Relaxed structures from a DFT study of SiCl3N(CH3)2 adsorbed on Si/Ti-terminated C54-TiSi2(131) (axes a < b < c)

They can include metastable forms and reference structures, such as a clean host or a free molecule. Learned potentials proposed many of the starting structures, and made any amorphous part.

A slab (C2Cl3H6NSi49Ti24), relaxed in rev-vdW-DF2 with the first 36 atoms held:
85
Lattice="11.2998 0 0 -0.3276 9.7828 0 0 0 25" pbc="T T F"
Ti 2.534 0.134 6.02
Si -0.004 1.211 6
Si 8.731 2.317 6.04
Ti 6.192 3.394 6.02
Si 3.653 4.472 6
Si 1.088 5.578 6.04
Ti 9.849 6.655 6.02
Si 7.311 7.733 6
Si 4.746 8.839 6.04
Si 6.667 0.95 6.575
Si 4.103 2.057 6.615
Ti 1.564 3.134 6.596
Si 10.325 4.211 6.575
Si 7.76 5.317 6.615
Ti 5.221 6.395 6.596
Si 2.682 7.472 6.575
Si 0.117 8.578 6.615
Ti 8.879 9.656 6.596
Si 4.083 0.167 8.302
Si 1.518 1.274 8.342
Ti 10.279 2.351 8.322
Si 7.74 3.428 8.302
Si 5.175 4.535 8.342
Ti 2.636 5.612 8.322
Si 0.098 6.689 8.302
Si 8.832 7.796 8.342
Ti 6.294 8.873 8.322
Si 8.189 1.013 8.918
Ti 5.651 2.09 8.898
Si 3.112 3.168 8.878
Si 0.547 4.274 8.918
Ti 9.308 5.351 8.898
Si 6.769 6.428 8.878
Si 4.204 7.535 8.918
Ti 1.666 8.612 8.898
Si 10.427 9.69 8.878
Si 0.515 2.387 10.626
Si 4.175 5.65 10.62
Si 7.83 8.912 10.63
Si 5.606 0.255 10.685
Ti 3.049 1.33 10.678
Si 9.251 3.518 10.683
Ti 6.707 4.591 10.667
Si 1.613 6.784 10.686
Ti 10.361 7.852 10.69
Ti 9.738 1.036 11.199
Si 7.217 2.152 11.21
Ti 2.082 4.306 11.181
Si 10.884 5.404 11.173
Ti 5.751 7.557 11.209
Si 3.243 8.671 11.186
Si 0.958 0.003 11.294
Si 4.625 3.26 11.279
Si 8.263 6.52 11.286
Ti 7.128 0.269 12.91
Si 4.693 1.301 12.878
Ti 10.78 3.542 12.887
Si 8.321 4.535 12.904
Ti 3.143 6.795 12.884
Si 0.705 7.816 12.924
Si 1.955 2.476 12.952
Si 5.633 5.718 12.952
Si 9.283 8.996 12.977
Si 3.572 4.297 13.415
Ti 9.87 6.521 13.433
Ti 2.571 0.024 13.477
Si 11.262 1.051 13.509
Si 8.762 2.084 13.479
Si 1.107 5.36 13.523
Si 7.298 7.551 13.503
Si 4.742 8.616 13.481
Ti 6.178 3.273 13.585
H 7.753 4.543 15.927
H 5.497 5.398 15.899
N 6.011 3.339 16.001
H 8.087 2.807 16.17
H 4.107 4.318 16.17
Cl 3.483 1.405 16.276
Cl 6.675 0.292 16.367
C 7.418 3.632 16.445
C 5.158 4.498 16.432
Si 5.432 1.846 16.77
H 7.455 3.803 17.534
H 5.253 4.663 17.518
Cl 5.422 2.124 18.809

A slab (C2Cl3H6NSi49Ti24), relaxed in rev-vdW-DF2 with the first 36 atoms held:
85
Lattice="11.2998 0 0 -0.3276 9.7828 0 0 0 25" pbc="T T F"
Ti 2.534 0.134 6.02
Si -0.004 1.211 6
Si 8.731 2.317 6.04
Ti 6.192 3.394 6.02
Si 3.653 4.472 6
Si 1.088 5.578 6.04
Ti 9.849 6.655 6.02
Si 7.311 7.733 6
Si 4.746 8.839 6.04
Si 6.667 0.95 6.575
Si 4.103 2.057 6.615
Ti 1.564 3.134 6.596
Si 10.325 4.211 6.575
Si 7.76 5.317 6.615
Ti 5.221 6.395 6.596
Si 2.682 7.472 6.575
Si 0.117 8.578 6.615
Ti 8.879 9.656 6.596
Si 4.083 0.167 8.302
Si 1.518 1.274 8.342
Ti 10.279 2.351 8.322
Si 7.74 3.428 8.302
Si 5.175 4.535 8.342
Ti 2.636 5.612 8.322
Si 0.098 6.689 8.302
Si 8.832 7.796 8.342
Ti 6.294 8.873 8.322
Si 8.189 1.013 8.918
Ti 5.651 2.09 8.898
Si 3.112 3.168 8.878
Si 0.547 4.274 8.918
Ti 9.308 5.351 8.898
Si 6.769 6.428 8.878
Si 4.204 7.535 8.918
Ti 1.666 8.612 8.898
Si 10.427 9.69 8.878
Si 0.514 2.387 10.623
Si 4.175 5.649 10.626
Si 7.834 8.911 10.622
Si 5.603 0.259 10.682
Ti 3.045 1.327 10.683
Si 9.258 3.519 10.687
Ti 6.706 4.592 10.682
Si 1.611 6.78 10.684
Ti 10.366 7.852 10.666
Ti 9.731 1.042 11.221
Si 7.23 2.149 11.179
Ti 2.095 4.294 11.189
Si 10.873 5.415 11.203
Ti 5.744 7.563 11.199
Si 3.242 8.666 11.176
Si 4.61 3.263 11.284
Si 8.283 6.521 11.299
Si 0.622 9.779 11.283
Ti 7.137 0.288 12.89
Si 4.684 1.283 12.913
Ti 10.795 3.529 12.894
Si 8.343 4.554 12.911
Ti 3.149 6.806 12.883
Si 0.676 7.811 12.923
Si 9.297 8.97 12.944
Si 1.978 2.468 12.96
Si 5.631 5.727 12.974
Ti 6.212 3.265 13.438
Si 1.105 5.376 13.427
Si 7.24 7.582 13.446
Ti 2.228 9.781 13.44
Si -0.022 1.036 13.501
Si 8.737 2.121 13.53
Si 3.613 4.318 13.499
Si 4.761 8.635 13.522
Ti 9.865 6.522 13.606
H 7.629 6.223 15.833
H 8.649 8.367 15.893
N 9.72 6.538 16.02
H 8.569 4.732 16.112
H 10.409 8.569 16.092
C 8.47 5.79 16.392
C 9.539 7.98 16.408
Cl -0.03 3.85 16.57
Cl 1.493 6.891 16.609
Si 11.079 5.844 16.939
H 8.271 5.874 17.474
H 9.391 8.079 17.497
Cl 10.669 6.024 18.951

A slab (C2Cl3H6NSi49Ti24), relaxed in rev-vdW-DF2 with the first 36 atoms held:
85
Lattice="11.2998 0 0 -0.3276 9.7828 0 0 0 25" pbc="T T F"
Ti 2.534 0.134 6.02
Si -0.004 1.211 6
Si 8.731 2.317 6.04
Ti 6.192 3.394 6.02
Si 3.653 4.472 6
Si 1.088 5.578 6.04
Ti 9.849 6.655 6.02
Si 7.311 7.733 6
Si 4.746 8.839 6.04
Si 6.667 0.95 6.575
Si 4.103 2.057 6.615
Ti 1.564 3.134 6.596
Si 10.325 4.211 6.575
Si 7.76 5.317 6.615
Ti 5.221 6.395 6.596
Si 2.682 7.472 6.575
Si 0.117 8.578 6.615
Ti 8.879 9.656 6.596
Si 4.083 0.167 8.302
Si 1.518 1.274 8.342
Ti 10.279 2.351 8.322
Si 7.74 3.428 8.302
Si 5.175 4.535 8.342
Ti 2.636 5.612 8.322
Si 0.098 6.689 8.302
Si 8.832 7.796 8.342
Ti 6.294 8.873 8.322
Si 8.189 1.013 8.918
Ti 5.651 2.09 8.898
Si 3.112 3.168 8.878
Si 0.547 4.274 8.918
Ti 9.308 5.351 8.898
Si 6.769 6.428 8.878
Si 4.204 7.535 8.918
Ti 1.666 8.612 8.898
Si 10.427 9.69 8.878
Si 0.513 2.388 10.626
Si 4.171 5.653 10.627
Si 7.836 8.907 10.622
Si 5.606 0.25 10.672
Ti 3.048 1.33 10.672
Si 9.256 3.523 10.686
Ti 6.701 4.594 10.683
Si 1.615 6.787 10.688
Ti 10.362 7.853 10.692
Ti 9.734 1.039 11.209
Si 7.226 2.152 11.189
Ti 2.082 4.309 11.179
Si 10.886 5.406 11.177
Ti 5.753 7.553 11.208
Si 3.242 8.673 11.19
Si 0.959 0.004 11.304
Si 4.612 3.261 11.279
Si 8.268 6.518 11.288
Ti 7.137 0.272 12.875
Si 4.69 1.282 12.858
Si 1.968 2.482 12.943
Ti 10.784 3.546 12.892
Si 8.325 4.535 12.93
Ti 3.151 6.805 12.891
Si 0.711 7.819 12.931
Si 5.632 5.716 12.984
Si 9.29 8.991 12.979
Si 3.571 4.316 13.449
Ti 9.877 6.519 13.442
Ti 2.58 0.029 13.503
Si 11.26 1.057 13.507
Si 8.747 2.098 13.505
Ti 6.191 3.239 13.498
Si 1.117 5.362 13.52
Si 7.285 7.57 13.5
Si 4.771 8.625 13.483
Cl 2.897 0.863 16.055
Cl 5.626 3.026 16.131
H 7.408 9.173 16.2
H 5.501 7.699 16.413
H 7.593 1.122 16.556
N 5.485 9.768 16.793
C 7.269 0.124 16.877
Si 4.761 1.288 16.916
H 3.936 8.323 16.98
C 5.023 8.411 17.107
H 7.297 9.723 17.907
H 5.287 8.137 18.144
Cl 4.237 1.856 18.823
